Relaxed structures: La8GeSe7

In La8GeSe7, one Se atom in 14 (site 2 of 2) was replaced by P or S. All runs used one cell of 32 atoms, in which the atoms and the lattice relaxed.

La8GeSe7 (I4/mmm), relaxed in r2SCAN:
{"group": "I4/mmm", "cell": {"a": 8.673, "c": 12.283}, "sites": [["Ge", "2a", 0, 0, 0], ["La", "4d", 0, 0.5, 0.25], ["La", "4e", 0, 0, 0.2454], ["La", "8h", 0.2456, 0.2456, 0], ["Se", "2b", 0, 0, 0.5], ["Se", "4c", 0, 0.5, 0], ["Se", "8f", 0.25, 0.25, 0.25]]}

La8GeSe7 (I4/mmm), relaxed in PBEsol:
{"group": "I4/mmm", "cell": {"a": 8.545, "c": 12.102}, "sites": [["Ge", "2a", 0, 0, 0], ["La", "4d", 0, 0.5, 0.25], ["La", "4e", 0, 0, 0.2473], ["La", "8h", 0.2475, 0.2475, 0], ["Se", "2b", 0, 0, 0.5], ["Se", "4c", 0, 0.5, 0], ["Se", "8f", 0.25, 0.25, 0.25]]}

La8GeSe7 (I4/mmm), relaxed in r2SCAN+rVV10:
{"group": "I4/mmm", "cell": {"a": 8.635, "c": 12.229}, "sites": [["Ge", "2a", 0, 0, 0], ["La", "4d", 0, 0.5, 0.25], ["La", "4e", 0, 0, 0.2458], ["La", "8h", 0.2461, 0.2461, 0], ["Se", "2b", 0, 0, 0.5], ["Se", "4c", 0, 0.5, 0], ["Se", "8f", 0.25, 0.25, 0.25]]}

La8GeSe7 (I4/mmm), relaxed in HSE06:
{"group": "I4/mmm", "cell": {"a": 8.633, "c": 12.235}, "sites": [["Ge", "2a", 0, 0, 0], ["La", "4d", 0, 0.5, 0.25], ["La", "4e", 0, 0, 0.2451], ["La", "8h", 0.2455, 0.2455, 0], ["Se", "2b", 0, 0, 0.5], ["Se", "4c", 0, 0.5, 0], ["Se", "8f", 0.25, 0.25, 0.25]]}

La8GeSe7 (I4/mmm), relaxed in HISS:
{"group": "I4/mmm", "cell": {"a": 8.64, "c": 12.245}, "sites": [["Ge", "2a", 0, 0, 0], ["La", "4d", 0, 0.5, 0.25], ["La", "4e", 0, 0, 0.2444], ["La", "8h", 0.2448, 0.2448, 0], ["Se", "2b", 0, 0, 0.5], ["Se", "4c", 0, 0.5, 0], ["Se", "8f", 0.25, 0.25, 0.25]]}

P substituting for Se (site 2 of 2) in La8GeSe7 (I4/mmm), 1 in 14, relaxed in r2SCAN:
{"group": "Pmmm", "cell": {"a": 8.66, "b": 8.685, "c": 12.275}, "sites": [["Ge", "1a", 0, 0, 0], ["Ge", "1h", 0.5, 0.5, 0.5], ["La", "2q", 0, 0, 0.2453], ["La", "2r", 0, 0.5, 0.25], ["La", "2s", 0.5, 0, 0.2411], ["La", "2t", 0.5, 0.5, 0.2545], ["La", "4y", 0.2528, 0.2394, 0], ["La", "4z", 0.2539, 0.2547, 0.5], ["P", "1b", 0.5, 0, 0], ["Se", "8A", 0.2497, 0.2503, 0.25], ["Se", "1c", 0, 0, 0.5], ["Se", "1d", 0.5, 0, 0.5], ["Se", "1e", 0, 0.5, 0], ["Se", "1f", 0.5, 0.5, 0], ["Se", "1g", 0, 0.5, 0.5]]}

P substituting for Se (site 2 of 2) in La8GeSe7 (I4/mmm), 1 in 14, relaxed in PBEsol:
{"group": "Pmmm", "cell": {"a": 8.539, "b": 8.551, "c": 12.09}, "sites": [["Ge", "1a", 0, 0, 0], ["Ge", "1h", 0.5, 0.5, 0.5], ["La", "2q", 0, 0, 0.2471], ["La", "2r", 0, 0.5, 0.2498], ["La", "2s", 0.5, 0, 0.2427], ["La", "2t", 0.5, 0.5, 0.2527], ["La", "4y", 0.2534, 0.2418, 0], ["La", "4z", 0.2524, 0.2527, 0.5], ["P", "1b", 0.5, 0, 0], ["Se", "8A", 0.2498, 0.2502, 0.25], ["Se", "1c", 0, 0, 0.5], ["Se", "1d", 0.5, 0, 0.5], ["Se", "1e", 0, 0.5, 0], ["Se", "1f", 0.5, 0.5, 0], ["Se", "1g", 0, 0.5, 0.5]]}

P substituting for Se (site 2 of 2) in La8GeSe7 (I4/mmm), 1 in 14, relaxed in r2SCAN+rVV10:
{"group": "Pmmm", "cell": {"a": 8.623, "b": 8.645, "c": 12.219}, "sites": [["Ge", "1a", 0, 0, 0], ["Ge", "1h", 0.5, 0.5, 0.5], ["La", "2q", 0, 0, 0.2458], ["La", "2r", 0, 0.5, 0.25], ["La", "2s", 0.5, 0, 0.2418], ["La", "2t", 0.5, 0.5, 0.2541], ["La", "4y", 0.2527, 0.2402, 0], ["La", "4z", 0.2535, 0.2542, 0.5], ["P", "1b", 0.5, 0, 0], ["Se", "8A", 0.2498, 0.2503, 0.25], ["Se", "1c", 0, 0, 0.5], ["Se", "1d", 0.5, 0, 0.5], ["Se", "1e", 0, 0.5, 0], ["Se", "1f", 0.5, 0.5, 0], ["Se", "1g", 0, 0.5, 0.5]]}

P substituting for Se (site 2 of 2) in La8GeSe7 (I4/mmm), 1 in 14, relaxed in HSE06:
{"group": "Pmmm", "cell": {"a": 8.617, "b": 8.65, "c": 12.226}, "sites": [["Ge", "1a", 0, 0, 0], ["Ge", "1h", 0.5, 0.5, 0.5], ["La", "2q", 0, 0, 0.2453], ["La", "2r", 0, 0.5, 0.2504], ["La", "2s", 0.5, 0, 0.2401], ["La", "2t", 0.5, 0.5, 0.2548], ["La", "4y", 0.2532, 0.239, 0], ["La", "4z", 0.2535, 0.2553, 0.5], ["P", "1b", 0.5, 0, 0], ["Se", "8A", 0.2498, 0.2502, 0.25], ["Se", "1c", 0, 0, 0.5], ["Se", "1d", 0.5, 0, 0.5], ["Se", "1e", 0, 0.5, 0], ["Se", "1f", 0.5, 0.5, 0], ["Se", "1g", 0, 0.5, 0.5]]}

S substituting for Se (site 2 of 2) in La8GeSe7 (I4/mmm), 1 in 14, relaxed in r2SCAN:
{"group": "Pmmm", "cell": {"a": 8.638, "b": 8.674, "c": 12.257}, "sites": [["Ge", "1a", 0, 0, 0], ["Ge", "1h", 0.5, 0.5, 0.5], ["La", "2q", 0, 0, 0.2453], ["La", "2r", 0, 0.5, 0.2501], ["La", "2s", 0.5, 0, 0.2427], ["La", "2t", 0.5, 0.5, 0.2543], ["La", "4y", 0.2512, 0.2403, 0], ["La", "4z", 0.2538, 0.2547, 0.5], ["S", "1b", 0.5, 0, 0], ["Se", "8A", 0.2501, 0.25, 0.2498], ["Se", "1c", 0, 0, 0.5], ["Se", "1d", 0.5, 0, 0.5], ["Se", "1e", 0, 0.5, 0], ["Se", "1f", 0.5, 0.5, 0], ["Se", "1g", 0, 0.5, 0.5]]}

S substituting for Se (site 2 of 2) in La8GeSe7 (I4/mmm), 1 in 14, relaxed in PBEsol:
{"group": "Pmmm", "cell": {"a": 8.514, "b": 8.542, "c": 12.076}, "sites": [["Ge", "1a", 0, 0, 0], ["Ge", "1h", 0.5, 0.5, 0.5], ["La", "2q", 0, 0, 0.2472], ["La", "2r", 0, 0.5, 0.2499], ["La", "2s", 0.5, 0, 0.2434], ["La", "2t", 0.5, 0.5, 0.2525], ["La", "4y", 0.2527, 0.2424, 0], ["La", "4z", 0.2522, 0.2528, 0.5], ["S", "1b", 0.5, 0, 0], ["Se", "8A", 0.25, 0.25, 0.2498], ["Se", "1c", 0, 0, 0.5], ["Se", "1d", 0.5, 0, 0.5], ["Se", "1e", 0, 0.5, 0], ["Se", "1f", 0.5, 0.5, 0], ["Se", "1g", 0, 0.5, 0.5]]}

S substituting for Se (site 2 of 2) in La8GeSe7 (I4/mmm), 1 in 14, relaxed in r2SCAN+rVV10:
{"group": "Pmmm", "cell": {"a": 8.601, "b": 8.634, "c": 12.203}, "sites": [["Ge", "1a", 0, 0, 0], ["Ge", "1h", 0.5, 0.5, 0.5], ["La", "2q", 0, 0, 0.2458], ["La", "2r", 0, 0.5, 0.2501], ["La", "2s", 0.5, 0, 0.2431], ["La", "2t", 0.5, 0.5, 0.2539], ["La", "4y", 0.2514, 0.241, 0], ["La", "4z", 0.2534, 0.2542, 0.5], ["S", "1b", 0.5, 0, 0], ["Se", "8A", 0.2501, 0.25, 0.2498], ["Se", "1c", 0, 0, 0.5], ["Se", "1d", 0.5, 0, 0.5], ["Se", "1e", 0, 0.5, 0], ["Se", "1f", 0.5, 0.5, 0], ["Se", "1g", 0, 0.5, 0.5]]}

S substituting for Se (site 2 of 2) in La8GeSe7 (I4/mmm), 1 in 14, relaxed in HSE06:
{"group": "Pmmm", "cell": {"a": 8.592, "b": 8.64, "c": 12.208}, "sites": [["Ge", "1a", 0, 0, 0], ["Ge", "1h", 0.5, 0.5, 0.5], ["La", "2q", 0, 0, 0.2452], ["La", "2r", 0, 0.5, 0.2506], ["La", "2s", 0.5, 0, 0.2411], ["La", "2t", 0.5, 0.5, 0.2546], ["La", "4y", 0.2518, 0.2395, 0], ["La", "4z", 0.2533, 0.2553, 0.5], ["S", "1b", 0.5, 0, 0], ["Se", "8A", 0.2501, 0.25, 0.2498], ["Se", "1c", 0, 0, 0.5], ["Se", "1d", 0.5, 0, 0.5], ["Se", "1e", 0, 0.5, 0], ["Se", "1f", 0.5, 0.5, 0], ["Se", "1g", 0, 0.5, 0.5]]}

S substituting for Se (site 2 of 2) in La8GeSe7 (I4/mmm), 1 in 14, relaxed in HISS:
{"group": "Pmmm", "cell": {"a": 8.599, "b": 8.647, "c": 12.218}, "sites": [["Ge", "1a", 0, 0, 0], ["Ge", "1h", 0.5, 0.5, 0.5], ["La", "2q", 0, 0, 0.2445], ["La", "2r", 0, 0.5, 0.2505], ["La", "2s", 0.5, 0, 0.2413], ["La", "2t", 0.5, 0.5, 0.2553], ["La", "4y", 0.251, 0.239, 0], ["La", "4z", 0.254, 0.2558, 0.5], ["S", "1b", 0.5, 0, 0], ["Se", "8A", 0.2501, 0.2501, 0.2498], ["Se", "1c", 0, 0, 0.5], ["Se", "1d", 0.5, 0, 0.5], ["Se", "1e", 0, 0.5, 0], ["Se", "1f", 0.5, 0.5, 0], ["Se", "1g", 0, 0.5, 0.5]]}
